Relaxed structures from a DFT study of CH3CH(CH3)NC(CH3)NC(CH)CH3 adsorbed on Co/Si-terminated CoSi(100)

They can include metastable forms and reference structures, such as a clean host or a free molecule. Learned potentials proposed many of the starting structures, and made any amorphous part.

A slab (C8Co64H14N2Si64), relaxed in rev-vdW-DF2 with the first 64 atoms held:
152
Lattice="12.4992 0 0 0 12.4992 0 0 0 25" pbc="T T F"
Co 0 2.219 6
Co 6.25 2.219 6
Co 3.125 5.344 6
Co 9.374 5.344 6
Co 0 8.469 6
Co 6.25 8.469 6
Co 3.125 11.594 6
Co 9.374 11.594 6
Si 0.983 0 6.055
Si 7.232 0 6.055
Si 4.107 3.125 6.055
Si 10.357 3.125 6.055
Si 0.983 6.25 6.055
Si 7.232 6.25 6.055
Si 4.107 9.374 6.055
Si 10.357 9.374 6.055
Si 4.687 0.58 6.874
Si 10.937 0.58 6.874
Co 2.468 1.562 6.929
Co 8.718 1.562 6.929
Si 1.562 3.704 6.874
Si 7.812 3.704 6.874
Co 5.593 4.687 6.929
Co 11.842 4.687 6.929
Si 4.687 6.829 6.874
Si 10.937 6.829 6.874
Co 2.468 7.812 6.929
Co 8.718 7.812 6.929
Si 1.562 9.954 6.874
Si 7.812 9.954 6.874
Co 5.593 10.937 6.929
Co 11.842 10.937 6.929
Co 4.687 2.468 8.21
Co 10.937 2.468 8.21
Co 1.562 5.593 8.21
Co 7.812 5.593 8.21
Co 4.687 8.718 8.21
Co 10.937 8.718 8.21
Co 1.562 11.842 8.21
Co 7.812 11.842 8.21
Si 0.58 1.562 8.264
Si 6.829 1.562 8.264
Si 3.704 4.687 8.264
Si 9.954 4.687 8.264
Si 0.58 7.812 8.264
Si 6.829 7.812 8.264
Si 3.704 10.937 8.264
Si 9.954 10.937 8.264
Co 5.344 0 9.139
Co 11.594 0 9.139
Si 3.125 0.983 9.084
Si 9.374 0.983 9.084
Co 2.219 3.125 9.139
Co 8.469 3.125 9.139
Si 0 4.107 9.084
Si 6.25 4.107 9.084
Co 5.344 6.25 9.139
Co 11.594 6.25 9.139
Si 3.125 7.232 9.084
Si 9.374 7.232 9.084
Co 2.219 9.374 9.139
Co 8.469 9.374 9.139
Si 0 10.357 9.084
Si 6.25 10.357 9.084
Co 0.029 2.213 10.416
Co 6.262 2.22 10.425
Co 3.134 5.342 10.425
Co 9.386 5.335 10.416
Co 6.259 8.473 10.417
Co 12.496 8.464 10.427
Co 3.133 11.597 10.426
Co 9.386 11.599 10.424
Si 0.984 0.002 10.494
Si 7.234 0.003 10.496
Si 4.115 3.133 10.504
Si 10.371 3.119 10.469
Si 7.226 6.236 10.514
Si 0.984 6.255 10.492
Si 4.102 9.386 10.474
Si 10.346 9.363 10.511
Si 4.694 0.577 11.303
Si 10.957 0.557 11.291
Co 2.493 1.547 11.312
Co 8.728 1.556 11.341
Si 1.577 3.702 11.303
Si 7.831 3.661 11.307
Co 11.885 4.664 11.279
Si 4.685 6.831 11.295
Si 10.926 6.817 11.31
Co 2.469 7.795 11.311
Si 1.558 9.944 11.302
Si 7.823 9.957 11.291
Co 5.605 10.925 11.302
Co 11.852 10.898 11.312
Co 5.613 4.668 11.376
Co 8.722 7.761 11.354
Co 4.74 2.482 12.631
Co 11.013 2.473 12.566
Co 7.864 5.477 12.632
Co 1.606 5.629 12.619
Co 10.962 8.721 12.639
Co 4.696 8.779 12.578
Co 1.604 11.869 12.611
Co 7.862 11.86 12.618
Si 10.037 4.627 12.732
Si 6.807 7.909 12.747
Si 3.739 4.714 12.834
Si 3.721 10.934 12.83
Si 6.874 1.528 12.865
Si 0.631 1.562 12.856
Si 0.581 7.788 12.859
Si 9.991 10.909 12.891
Si 9.502 0.923 13.441
Co 2.218 3.1 13.41
Co 11.523 6.191 13.418
Co 5.384 6.319 13.448
Co 2.198 9.334 13.41
Co 8.433 9.338 13.398
Co 11.609 12.449 13.388
Co 5.324 12.452 13.418
Si 3.21 0.961 13.473
Co 8.531 3.032 13.523
Si 0.087 4.085 13.466
Si 3.222 7.227 13.472
Si 0.087 10.316 13.472
Si 6.328 10.345 13.469
Si 6.314 3.936 13.551
Si 9.374 7.17 13.601
N 8.129 5.994 14.553
C 5.88 5.081 14.965
C 6.715 6.242 15.05
N 8.784 3.818 15.31
C 8.737 5.104 15.515
H 10.835 1.886 15.668
H 5.089 4.922 15.707
H 8.354 1.043 15.828
H 7.087 8.212 15.859
C 6.535 7.294 16.119
H 5.47 7.551 16.198
H 11.274 3.434 16.415
C 10.606 2.564 16.503
C 9.136 2.977 16.498
C 8.183 1.79 16.616
H 7.134 2.116 16.552
H 9.336 6.859 16.587
C 9.239 5.782 16.767
H 10.224 5.387 17.051
H 6.879 6.955 17.11
H 10.835 2.042 17.444
H 8.959 3.594 17.392
H 8.34 1.302 17.59
H 8.559 5.639 17.623

A slab (C8Co64H14N2Si64), relaxed in rev-vdW-DF2 with the first 64 atoms held:
152
Lattice="12.4992 0 0 0 12.4992 0 0 0 25" pbc="T T F"
Co 0 2.219 6
Co 6.25 2.219 6
Co 3.125 5.344 6
Co 9.374 5.344 6
Co 0 8.469 6
Co 6.25 8.469 6
Co 3.125 11.594 6
Co 9.374 11.594 6
Si 0.983 0 6.055
Si 7.232 0 6.055
Si 4.107 3.125 6.055
Si 10.357 3.125 6.055
Si 0.983 6.25 6.055
Si 7.232 6.25 6.055
Si 4.107 9.374 6.055
Si 10.357 9.374 6.055
Si 4.687 0.58 6.874
Si 10.937 0.58 6.874
Co 2.468 1.562 6.929
Co 8.718 1.562 6.929
Si 1.562 3.704 6.874
Si 7.812 3.704 6.874
Co 5.593 4.687 6.929
Co 11.842 4.687 6.929
Si 4.687 6.829 6.874
Si 10.937 6.829 6.874
Co 2.468 7.812 6.929
Co 8.718 7.812 6.929
Si 1.562 9.954 6.874
Si 7.812 9.954 6.874
Co 5.593 10.937 6.929
Co 11.842 10.937 6.929
Co 4.687 2.468 8.21
Co 10.937 2.468 8.21
Co 1.562 5.593 8.21
Co 7.812 5.593 8.21
Co 4.687 8.718 8.21
Co 10.937 8.718 8.21
Co 1.562 11.842 8.21
Co 7.812 11.842 8.21
Si 0.58 1.562 8.264
Si 6.829 1.562 8.264
Si 3.704 4.687 8.264
Si 9.954 4.687 8.264
Si 0.58 7.812 8.264
Si 6.829 7.812 8.264
Si 3.704 10.937 8.264
Si 9.954 10.937 8.264
Co 5.344 0 9.139
Co 11.594 0 9.139
Si 3.125 0.983 9.084
Si 9.374 0.983 9.084
Co 2.219 3.125 9.139
Co 8.469 3.125 9.139
Si 0 4.107 9.084
Si 6.25 4.107 9.084
Co 5.344 6.25 9.139
Co 11.594 6.25 9.139
Si 3.125 7.232 9.084
Si 9.374 7.232 9.084
Co 2.219 9.374 9.139
Co 8.469 9.374 9.139
Si 0 10.357 9.084
Si 6.25 10.357 9.084
Co 0.011 2.21 10.416
Co 6.259 2.217 10.425
Co 3.122 5.34 10.427
Co 9.384 5.349 10.418
Co 0.01 8.475 10.424
Co 6.258 8.472 10.426
Co 3.153 11.587 10.417
Co 9.386 11.594 10.424
Si 7.239 0.008 10.504
Si 4.109 3.131 10.491
Si 10.351 3.113 10.513
Si 0.972 6.238 10.512
Si 7.227 6.261 10.475
Si 4.109 9.376 10.494
Si 10.359 9.377 10.497
Si 0.996 12.492 10.471
Si 10.953 0.54 11.302
Si 4.702 0.577 11.303
Co 2.512 1.539 11.277
Si 1.553 3.694 11.309
Si 7.811 3.706 11.296
Co 5.594 4.67 11.311
Si 4.683 6.819 11.302
Si 10.948 6.832 11.292
Co 2.477 7.774 11.313
Co 8.73 7.799 11.302
Si 1.582 9.931 11.294
Si 7.819 9.951 11.304
Co 5.617 10.921 11.312
Co 11.853 10.928 11.341
Co 8.738 1.542 11.376
Co 11.848 4.637 11.353
Co 10.986 2.358 12.632
Co 4.733 2.505 12.618
Co 1.588 5.595 12.64
Co 7.822 5.653 12.578
Co 4.728 8.743 12.611
Co 10.988 8.735 12.623
Co 1.636 11.846 12.57
Co 7.865 11.855 12.63
Si 0.663 1.508 12.723
Si 9.934 4.781 12.747
Si 6.864 1.588 12.834
Si 6.846 7.809 12.831
Si 3.707 4.663 12.859
Si 0.618 7.781 12.89
Si 3.755 10.935 12.856
Si 9.999 10.9 12.869
Co 2.15 3.066 13.416
Co 8.512 3.191 13.449
Co 5.324 6.208 13.41
Co 11.559 6.211 13.399
Co 2.235 9.323 13.393
Co 8.449 9.326 13.42
Si 0.129 10.294 13.45
Co 5.343 12.474 13.409
Si 3.213 0.962 13.464
Si 6.349 4.101 13.472
Si 3.213 7.19 13.474
Si 9.453 7.218 13.468
Si 6.334 10.335 13.474
Co 11.653 12.415 13.498
Si 9.439 0.809 13.55
Si 0 4.041 13.604
N 11.257 2.862 14.563
C 9.008 1.952 14.968
C 9.845 3.11 15.055
N 11.932 0.685 15.269
C 11.876 1.96 15.518
H 1.824 11.895 15.644
H 8.214 1.794 15.707
H 10.225 5.081 15.857
H 11.974 11.239 15.892
C 9.656 4.173 16.112
H 8.593 4.444 16.169
C 12.289 12.191 16.343
H 0.138 3.671 16.537
C 1.293 12.075 16.589
C 12.363 2.634 16.771
H 1.728 0.464 17.067
H 9.976 3.839 17.113
H 0.74 2.127 17.184
H 1.477 11.215 17.251
H 10.405 0.061 17.373
H 11.588 2.662 17.552
C 11.455 12.341 17.619
H 11.481 11.384 18.16
H 11.83 0.614 18.302

A slab (C8Co64H14N2Si64), relaxed in rev-vdW-DF2 with the first 64 atoms held:
152
Lattice="12.4992 0 0 0 12.4992 0 0 0 25" pbc="T T F"
Co 0 2.219 6
Co 6.25 2.219 6
Co 3.125 5.344 6
Co 9.374 5.344 6
Co 0 8.469 6
Co 6.25 8.469 6
Co 3.125 11.594 6
Co 9.374 11.594 6
Si 0.983 0 6.055
Si 7.232 0 6.055
Si 4.107 3.125 6.055
Si 10.357 3.125 6.055
Si 0.983 6.25 6.055
Si 7.232 6.25 6.055
Si 4.107 9.374 6.055
Si 10.357 9.374 6.055
Si 4.687 0.58 6.874
Si 10.937 0.58 6.874
Co 2.468 1.562 6.929
Co 8.718 1.562 6.929
Si 1.562 3.704 6.874
Si 7.812 3.704 6.874
Co 5.593 4.687 6.929
Co 11.842 4.687 6.929
Si 4.687 6.829 6.874
Si 10.937 6.829 6.874
Co 2.468 7.812 6.929
Co 8.718 7.812 6.929
Si 1.562 9.954 6.874
Si 7.812 9.954 6.874
Co 5.593 10.937 6.929
Co 11.842 10.937 6.929
Co 4.687 2.468 8.21
Co 10.937 2.468 8.21
Co 1.562 5.593 8.21
Co 7.812 5.593 8.21
Co 4.687 8.718 8.21
Co 10.937 8.718 8.21
Co 1.562 11.842 8.21
Co 7.812 11.842 8.21
Si 0.58 1.562 8.264
Si 6.829 1.562 8.264
Si 3.704 4.687 8.264
Si 9.954 4.687 8.264
Si 0.58 7.812 8.264
Si 6.829 7.812 8.264
Si 3.704 10.937 8.264
Si 9.954 10.937 8.264
Co 5.344 0 9.139
Co 11.594 0 9.139
Si 3.125 0.983 9.084
Si 9.374 0.983 9.084
Co 2.219 3.125 9.139
Co 8.469 3.125 9.139
Si 0 4.107 9.084
Si 6.25 4.107 9.084
Co 5.344 6.25 9.139
Co 11.594 6.25 9.139
Si 3.125 7.232 9.084
Si 9.374 7.232 9.084
Co 2.219 9.374 9.139
Co 8.469 9.374 9.139
Si 0 10.357 9.084
Si 6.25 10.357 9.084
Co 0.011 2.209 10.425
Co 6.271 2.224 10.417
Co 3.129 5.336 10.424
Co 9.384 5.338 10.425
Co 0.01 8.473 10.427
Co 6.263 8.47 10.426
Co 3.147 11.593 10.42
Co 9.396 11.601 10.425
Si 0.99 -0.001 10.481
Si 7.241 0.013 10.502
Si 4.112 3.118 10.496
Si 10.351 3.112 10.496
Si 0.977 6.242 10.495
Si 7.235 6.251 10.479
Si 4.111 9.377 10.491
Si 10.361 9.377 10.494
Si 4.71 0.574 11.302
Si 10.959 0.567 11.321
Co 2.498 1.534 11.307
Si 1.563 3.69 11.299
Si 7.815 3.689 11.33
Co 5.592 4.677 11.289
Co 11.846 4.652 11.312
Si 4.683 6.827 11.296
Si 10.94 6.814 11.305
Co 2.48 7.777 11.305
Co 8.733 7.79 11.308
Si 1.582 9.938 11.293
Si 7.824 9.955 11.3
Co 5.62 10.916 11.308
Co 11.857 10.934 11.337
Co 8.717 1.554 11.36
Co 4.766 2.491 12.626
Co 10.956 2.465 12.615
Co 1.596 5.599 12.616
Co 7.845 5.625 12.593
Co 4.734 8.746 12.606
Co 10.977 8.731 12.614
Co 1.624 11.85 12.584
Co 7.891 11.879 12.615
Si 0.592 1.518 12.797
Si 9.953 4.635 12.832
Si 3.724 4.668 12.848
Si 6.856 7.806 12.83
Si 3.741 10.92 12.845
Si 9.994 10.926 12.841
Si 0.606 7.771 12.852
Si 6.894 1.525 12.972
Co 2.199 3.056 13.401
Si 6.29 4.144 13.428
Co 5.319 6.23 13.41
Co 11.567 6.178 13.408
Co 2.223 9.311 13.396
Co 8.468 9.327 13.404
Si 0.118 10.264 13.444
Co 5.339 12.441 13.407
Si 3.233 0.941 13.46
Si 0.076 4.041 13.463
Si 3.213 7.195 13.47
Si 9.462 7.187 13.463
Si 6.361 10.331 13.463
Co 11.653 12.373 13.542
Si 9.543 0.915 13.572
Co 8.371 3.102 13.589
C 7.507 2.15 15.094
H 1.076 12.119 15.327
N 9.391 0.764 15.396
N 11.601 0.119 15.464
H 6.5 2.387 15.464
C 8.163 1.234 15.881
H 0.967 1.993 16.004
C 10.517 0.494 16.118
C 0.408 12.399 16.154
H 12.473 10.315 16.581
C 1.038 1.172 16.735
H 2.107 0.981 16.916
H 6.408 0.739 16.987
H 7.671 11.979 17.019
C 7.491 0.568 17.052
C 0.396 11.192 17.095
H 1.431 10.946 17.38
C 10.455 0.73 17.602
H 0.6 1.517 17.681
H 9.974 1.699 17.799
H 7.826 0.933 18.033
H 12.322 11.357 18.017
H 11.441 0.733 18.06
H 9.856 12.449 18.093
